Relaxed crystal structures

PbNb2O6 (P-31m), relaxed in r2SCAN:
{"group": "P-31m", "cell": {"a": 5.329, "c": 5.306}, "sites": [["Pb", "1a", 0, 0, 0], ["Nb", "2d", "1/3", "2/3", 0.5], ["O", "6k", 0.3838, 0, 0.293]]}

PbNb2O6 (P-3), relaxed in r2SCAN:
{"group": "P-3", "cell": {"a": 5.339, "c": 5.301}, "sites": [["Pb", "1a", 0, 0, 0], ["Nb", "2d", "1/3", "2/3", 0.461], ["O", "6g", 0.0042, 0.385, 0.7075]]}

PbNb2O6 (P-31c), relaxed in r2SCAN:
{"group": "P-31c", "cell": {"a": 5.338, "c": 10.618}, "sites": [["Pb", "2a", 0, 0, 0.25], ["Nb", "4f", "1/3", "2/3", 0.4818], ["O", "12i", 0.0032, 0.3843, 0.6036]]}
